Relaxed structures: Pbcn BiVO4(010) on Cmc21 Zn2PN3(100)

1 cell of BiVO4(010) on 1 of Zn2PN3(100), with [100] along [001]; the film is strained by +3.5% and −1.9% in the plane and −0.3% along its normal. The learned potential PET-MAD placed the film on the substrate, for up to three pairs of terminations. DFT then relaxed up to 6 Å on each side of the interface, with the rest of the substrate held and the rest of the film rigid, and the same atoms of each slab alone.

The interface (8 Bi, 24 N, 32 O, 8 P, 8 V and 16 Zn atoms), relaxed in r2SCAN+rVV10:
96
Lattice="4.9199 0 0 0 5.4378 0 0 0 56" pbc="T T F"
N 1.987 1.644 7.465
N 4.447 3.795 7.466
Zn 0.092 1.952 7.551
Zn 2.554 3.486 7.553
N 4.109 0.652 8.834
P 2.394 0.882 8.815
P 4.854 4.558 8.816
N 1.65 4.788 8.836
N 1.997 1.648 10.193
N 4.457 3.79 10.193
Zn 0.005 1.855 10.417
Zn 2.465 3.583 10.416
Zn 2.457 0.866 11.966
Zn 4.915 4.571 11.966
N 4.45 1.066 12.17
N 1.99 4.371 12.17
P 4.857 1.851 13.514
N 1.639 2.075 13.514
N 4.099 3.363 13.514
P 2.397 3.587 13.514
N 4.45 1.066 14.858
N 1.99 4.371 14.858
Zn 2.459 0.866 15.048
Zn 4.919 4.572 15.048
Zn 4.919 1.853 16.634
Zn 2.459 3.584 16.634
N 1.99 1.653 16.824
N 4.45 3.785 16.824
N 4.099 0.644 18.168
P 2.397 0.868 18.168
P 4.857 4.57 18.168
N 1.639 4.794 18.168
N 1.983 1.655 19.515
N 4.449 3.785 19.518
Zn 4.913 1.853 19.728
Zn 2.458 3.585 19.703
Zn 2.456 0.867 21.276
Zn 4.918 4.586 21.284
N 4.44 1.081 21.526
N 1.989 4.372 21.467
N 1.649 2.078 22.823
N 4.094 3.4 22.835
P 2.378 3.606 22.845
P 4.861 1.881 22.876
Zn 2.535 0.813 24.177
N 1.933 4.369 24.176
Zn 0.011 4.665 24.247
N 4.494 1.155 24.267
O 4.084 4.131 26.062
O 2.348 0.926 26.195
Bi 0.537 2.336 26.925
V 3.092 5.093 27.041
O 1.824 4.157 27.812
O 4.261 0.554 28.028
O 4.298 3.233 28.701
O 1.75 1.464 28.814
V 3.088 2.313 29.608
Bi 0.606 5.099 29.728
O 2.367 3.41 30.643
O 3.894 1.248 30.653
O 1.461 0.633 31.953
O 4.773 4.018 31.952
Bi 3.12 2.321 32.883
V 0.658 5.043 33.012
O 4.331 0.525 33.88
O 1.909 4.13 33.877
O 1.909 1.41 34.669
O 4.333 3.243 34.662
V 0.659 2.327 35.532
Bi 3.117 5.046 35.663
O 4.773 1.299 36.588
O 1.461 3.354 36.593
O 2.316 0.632 37.899
O 3.928 4.019 37.899
Bi 0.654 2.334 38.826
V 3.119 5.044 38.959
O 4.363 0.522 39.828
O 1.866 4.126 39.82
O 1.865 1.41 40.616
O 4.365 3.241 40.608
V 3.117 2.325 41.477
Bi 0.659 5.045 41.609
O 3.923 1.301 42.538
O 2.316 3.356 42.536
O 1.41 0.689 43.854
O 4.825 3.96 43.853
Bi 3.123 2.324 44.816
V 0.659 5.042 44.878
O 4.302 0.491 45.735
O 1.945 4.162 45.731
O 1.924 1.408 46.593
O 4.324 3.243 46.579
V 0.66 2.329 47.513
Bi 3.12 5.044 47.451
O 1.426 3.458 48.447
O 4.808 1.214 48.455

The strained slab of Pbcn BiVO4(010) alone (8 Bi, 32 O and 8 V atoms), relaxed in r2SCAN+rVV10:
48
Lattice="4.9199 0 0 0 5.4378 0 0 0 35.84" pbc="T T F"
O 3.814 3.983 6.712
O 2.292 0.799 6.762
Bi 0.671 2.326 7.736
V 3.088 5.093 7.675
O 4.382 0.555 8.58
O 1.858 4.163 8.62
O 1.823 1.483 9.443
O 4.396 3.244 9.453
V 3.104 2.376 10.302
Bi 0.645 5.066 10.37
O 3.848 1.288 11.327
O 2.347 3.456 11.331
O 1.443 0.671 12.649
O 4.755 4.057 12.647
Bi 3.102 2.36 13.578
V 0.64 5.082 13.707
O 4.313 0.563 14.575
O 1.891 4.169 14.572
O 1.891 1.449 15.364
O 4.315 3.282 15.357
V 0.641 2.366 16.227
Bi 3.099 5.085 16.358
O 4.755 1.338 17.283
O 1.443 3.393 17.288
O 2.298 0.671 18.594
O 3.91 4.058 18.594
Bi 0.636 2.373 19.521
V 3.101 5.083 19.654
O 4.345 0.561 20.523
O 1.848 4.165 20.515
O 1.847 1.449 21.311
O 4.347 3.28 21.303
V 3.099 2.364 22.173
Bi 0.641 5.083 22.304
O 3.905 1.34 23.233
O 2.298 3.395 23.231
O 1.392 0.728 24.549
O 4.807 3.999 24.548
Bi 3.105 2.363 25.511
V 0.641 5.081 25.573
O 4.284 0.53 26.431
O 1.927 4.201 26.426
O 1.906 1.447 27.289
O 4.306 3.281 27.274
Bi 3.102 5.082 28.147
V 0.642 2.368 28.208
O 1.408 3.497 29.143
O 4.79 1.253 29.15
